Relaxed structures from a DFT study of interstitial F in amorphous In-Ga-Zn oxide (In:Ga:Zn = 3:1:2)

They can include metastable forms and reference structures, such as a clean host or a free molecule. Learned potentials proposed many of the starting structures, and made any amorphous part.

A periodic cell (FGa12In36O96Zn24, charge -1), relaxed in r2SCAN:
169
Lattice="12.9662 0 0 0 12.9662 0 0 0 12.9662" pbc="T T T"
Zn 4.475 7.079 0.046
Ga 0.719 0.428 0.069
O 6.872 8.667 0.071
Ga 8.973 11.781 0.236
In 10.658 1.922 0.506
In 12.06 5.468 0.599
Zn 7.311 1.794 0.794
O 0.945 4.522 0.824
Zn 4.01 0.101 0.878
O 5.831 5.902 0.916
O 4.966 11.226 1.039
Zn 8.625 4.631 1.076
O 12.66 12.274 1.135
O 2.176 0.523 1.173
O 8.93 2.727 1.234
In 10.891 9.336 1.245
O 7.667 12.855 1.406
Zn 4.811 4.337 1.495
In 0.75 10.544 1.491
In 3.541 9.777 1.694
O 6.06 2.878 1.789
O 11.786 7.361 1.759
O 4.545 8.037 1.809
O 1.58 8.53 1.806
O 10.533 4.832 1.889
In 6.854 7.672 1.877
O 9.78 11.223 1.86
O 9.09 8.463 1.996
O 8.103 5.91 2.443
Ga 1.648 4.243 2.523
O 10.544 1.202 2.571
O 3.333 5.044 2.603
In 6.066 11.928 2.69
O 4.443 0.525 2.785
In 10.032 6.765 2.847
Zn 0.458 7.374 2.886
O 6.904 9.894 2.925
O 12.081 10.188 2.909
O 2.314 11.009 2.915
Zn 10.057 3.202 3.011
In 11.477 12.289 2.957
Zn 8.781 0.433 3.083
In 2.119 0.542 3.243
O 0.467 5.46 3.315
O 1.429 2.622 3.381
In 5.623 2.068 3.623
In 3.99 6.777 3.571
In 8.928 10.08 3.595
O 6.109 7.088 3.826
O 7.009 0.483 4.037
In 7.112 5.12 4.123
O 0.07 0.129 4.214
O 8.47 3.401 4.19
Zn 2.001 9.601 4.349
O 9.707 12.03 4.319
O 5.447 3.902 4.531
O 10.043 8.53 4.535
Zn 12.86 2.081 4.592
O 11.386 3.357 4.559
O 10.717 5.898 4.594
O 3.793 8.716 4.588
O 5.23 11.248 4.623
Ga 12.315 4.975 4.679
O 0.579 8.248 4.682
In 5.961 9.174 4.691
Zn 11.846 9.345 4.728
O 2.705 0.554 5.224
O 7.726 10.4 5.536
O 3.588 6.172 5.559
In 9.566 3.891 5.841
O 1.734 10.829 5.825
In 6.775 12.283 5.809
O 8.074 5.702 5.881
In 3.615 11.763 5.853
O 0.265 5.588 6.14
O 11.665 10.696 6.081
In 10.119 7.069 6.194
In 4.248 4.353 6.291
In 0.242 12.237 6.276
Ga 0.509 7.379 6.386
In 9.982 11.978 6.427
O 0.284 2.509 6.454
O 6.155 8.104 6.52
In 4.023 7.912 6.739
In 2.248 1.894 6.818
O 4.378 2.315 6.772
O 8.287 0.213 6.882
O 11.844 8.038 6.952
O 5.143 12.599 7.101
O 11.533 0.166 7.164
O 10.402 5.184 7.197
Ga 7.08 6.564 7.215
Zn 7.898 9.468 7.216
O 3.867 10.11 7.32
O 1.935 8 7.382
O 9.864 2.588 7.542
O 5.658 5.274 7.473
O 8.756 7.788 7.516
O 2.388 3.938 7.582
Zn 1.952 9.989 7.704
Zn 11.868 1.944 7.772
Zn 0.488 4.585 7.779
O 1.478 0.24 7.86
O 9.527 10.573 8.041
In 11.514 9.762 8.144
Ga 8.665 1.364 8.287
In 5.389 1.405 8.36
O 0.372 10.727 8.372
O 6.699 10.094 8.669
Ga 10.368 4.263 8.759
O 4.33 7.607 8.834
In 4.899 11.162 8.841
O 7.201 2.325 8.854
O 12.129 3.653 8.93
O 0.462 6.256 9.046
O 7.149 6.653 9.128
Zn 2.677 3.495 9.42
In 2.326 7.114 9.433
Zn 9.096 7.413 9.423
In 5.189 5.661 9.474
O 9.054 0.092 9.624
In 0.409 12.456 9.55
O 6.029 12.736 9.589
O 3.885 1.938 9.808
O 10.423 5.986 9.84
In 8.279 11.025 9.772
O 11.911 1.156 9.907
O 11.4 8.567 9.909
O 3.037 11.495 9.85
In 6.174 8.421 10.016
O 9.371 3.451 10.091
O 3.202 5.278 10.092
Ga 12.085 6.854 10.138
O 11.527 11.5 10.263
O 8.285 8.908 10.407
Ga 10.598 0.075 10.632
Ga 7.626 3.201 10.579
O 5.973 4.1 10.642
O 1.897 8.775 10.604
Zn 3.155 0.288 10.744
In 12.489 2.911 10.938
O 1.503 3.295 10.915
O 4.94 9.934 10.973
Ga 3.061 10.126 11.108
O 5.459 6.91 11.284
Zn 11.481 9.917 11.319
Zn 6.459 0.061 11.412
Zn 9.803 5.043 11.447
O 1.341 12.955 11.359
In 4.869 2.578 11.641
O 6.974 1.906 11.813
O 12.777 6.601 11.866
O 7.57 11.491 11.858
O 4.596 0.515 12.1
In 2.233 4.801 12.139
Zn 6.563 5.601 12.109
O 11.213 3.987 12.24
O 8.108 4.573 12.172
Zn 8.629 8.631 12.312
O 9.964 0.224 12.38
O 2.681 6.759 12.544
F 9.696 6.941 12.499
O 9.868 10.133 12.473
In 1.175 8.139 12.581
Zn 6.046 10.337 12.603
O 12.552 1.813 12.785
O 3.822 3.717 12.91
O 12.581 9.535 12.887
O 2.468 10.187 12.865

A periodic cell (FGa12In36O96Zn24, charge -1), relaxed in HSE06:
169
Lattice="12.9662 0 0 0 12.9662 0 0 0 12.9662" pbc="T T T"
Zn 4.473 7.074 0.042
Ga 0.725 0.423 0.068
O 6.884 8.667 0.105
Ga 8.97 11.772 0.234
In 10.668 1.88 0.522
In 12.059 5.467 0.587
Zn 7.327 1.799 0.782
O 0.947 4.548 0.838
Zn 4.004 0.091 0.891
O 5.826 5.901 0.913
Zn 8.642 4.624 1.067
O 4.965 11.214 1.056
O 12.678 12.263 1.137
O 2.17 0.523 1.191
O 8.959 2.715 1.229
In 10.891 9.335 1.253
O 7.656 12.846 1.401
Zn 4.805 4.331 1.489
In 0.75 10.529 1.494
In 3.533 9.763 1.677
O 6.069 2.877 1.784
O 11.773 7.354 1.756
O 4.534 8.033 1.819
O 1.567 8.52 1.78
O 10.54 4.835 1.88
In 6.845 7.652 1.882
O 9.771 11.231 1.864
O 9.106 8.462 2.018
O 8.102 5.903 2.444
Ga 1.647 4.268 2.536
O 10.552 1.182 2.573
O 3.341 5.046 2.621
In 6.057 11.921 2.697
O 4.455 0.536 2.796
In 10.031 6.753 2.833
Zn 0.444 7.386 2.884
O 6.91 9.902 2.948
O 12.076 10.189 2.9
O 2.316 10.969 2.901
Zn 10.054 3.201 3.013
In 11.491 12.279 2.954
Zn 8.794 0.369 3.064
In 2.122 0.587 3.25
O 0.474 5.473 3.339
O 1.423 2.638 3.373
In 5.659 2.063 3.606
In 4.007 6.772 3.584
In 8.927 10.068 3.6
O 6.114 7.084 3.82
O 7.014 0.466 4.034
In 7.116 5.115 4.123
O 0.073 0.132 4.205
O 8.476 3.411 4.195
O 9.727 11.996 4.325
Zn 2.014 9.609 4.365
O 5.474 3.873 4.543
Zn 12.849 2.091 4.577
O 11.377 3.379 4.562
O 10.716 5.929 4.587
O 10.04 8.553 4.558
O 3.801 8.699 4.604
O 5.226 11.248 4.623
Ga 12.303 4.994 4.685
O 0.579 8.263 4.683
In 5.955 9.18 4.693
Zn 11.84 9.358 4.733
O 2.699 0.561 5.226
O 7.708 10.397 5.543
O 3.617 6.16 5.564
In 9.552 3.888 5.845
O 1.751 10.86 5.83
In 3.629 11.783 5.849
In 6.784 12.277 5.803
O 8.05 5.689 5.88
O 0.244 5.605 6.149
O 11.695 10.706 6.096
In 10.121 7.079 6.19
In 4.261 4.346 6.296
In 0.25 12.258 6.269
O 0.281 2.492 6.434
Ga 0.506 7.393 6.381
In 10.002 11.965 6.429
O 6.14 8.102 6.509
In 4.019 7.912 6.738
In 2.231 1.899 6.821
O 4.35 2.323 6.794
O 8.305 0.186 6.87
O 11.84 8.043 6.95
O 5.162 12.612 7.083
O 11.535 0.166 7.15
O 10.375 5.186 7.186
Ga 7.061 6.564 7.201
Zn 7.899 9.469 7.219
O 3.877 10.127 7.315
O 1.935 8.01 7.374
O 9.845 2.583 7.531
O 5.649 5.267 7.487
O 8.745 7.779 7.497
O 2.37 3.926 7.588
Zn 11.858 1.952 7.749
Zn 1.957 10.007 7.698
Zn 0.49 4.61 7.794
O 1.456 0.255 7.866
O 9.553 10.559 8.044
In 11.541 9.759 8.143
Ga 8.657 1.345 8.27
In 5.366 1.414 8.36
O 0.38 10.731 8.403
Ga 10.368 4.272 8.749
O 6.713 10.113 8.688
O 7.193 2.295 8.845
O 4.325 7.61 8.824
In 4.906 11.165 8.826
O 12.118 3.653 8.922
O 0.466 6.274 9.06
O 7.13 6.673 9.109
Zn 2.679 3.511 9.433
In 2.329 7.117 9.427
Zn 9.075 7.397 9.402
In 5.188 5.672 9.478
O 9.045 0.069 9.615
In 0.394 12.47 9.555
O 5.938 12.766 9.598
O 3.878 1.954 9.82
O 10.426 5.996 9.832
In 8.321 10.985 9.78
O 11.896 1.163 9.915
O 11.425 8.583 9.907
O 3.063 11.477 9.859
In 6.17 8.423 10.008
O 9.346 3.477 10.063
O 3.209 5.297 10.086
Ga 12.083 6.867 10.145
O 11.529 11.517 10.285
O 8.282 8.894 10.409
Ga 10.585 0.08 10.629
Ga 7.614 3.197 10.56
O 5.97 4.098 10.629
O 1.918 8.755 10.617
Zn 3.178 0.271 10.745
In 12.481 2.911 10.936
O 1.471 3.351 10.913
O 4.952 9.911 10.984
Ga 3.077 10.109 11.107
O 1.345 0.007 11.349
O 5.474 6.914 11.277
Zn 11.491 9.924 11.329
Zn 6.461 0.059 11.396
Zn 9.8 5.025 11.43
In 4.872 2.574 11.633
O 6.969 1.908 11.8
O 7.576 11.486 11.843
O 12.76 6.622 11.876
O 4.598 0.529 12.119
Zn 6.555 5.584 12.11
O 11.228 3.995 12.224
O 8.106 4.565 12.169
In 2.235 4.803 12.153
Zn 8.627 8.621 12.316
O 9.952 0.22 12.376
O 2.675 6.752 12.55
F 9.673 6.927 12.501
O 9.867 10.123 12.487
In 1.174 8.135 12.58
Zn 6.052 10.328 12.612
O 12.543 1.799 12.779
O 3.831 3.722 12.888
O 12.581 9.53 12.9
O 2.475 10.182 12.858
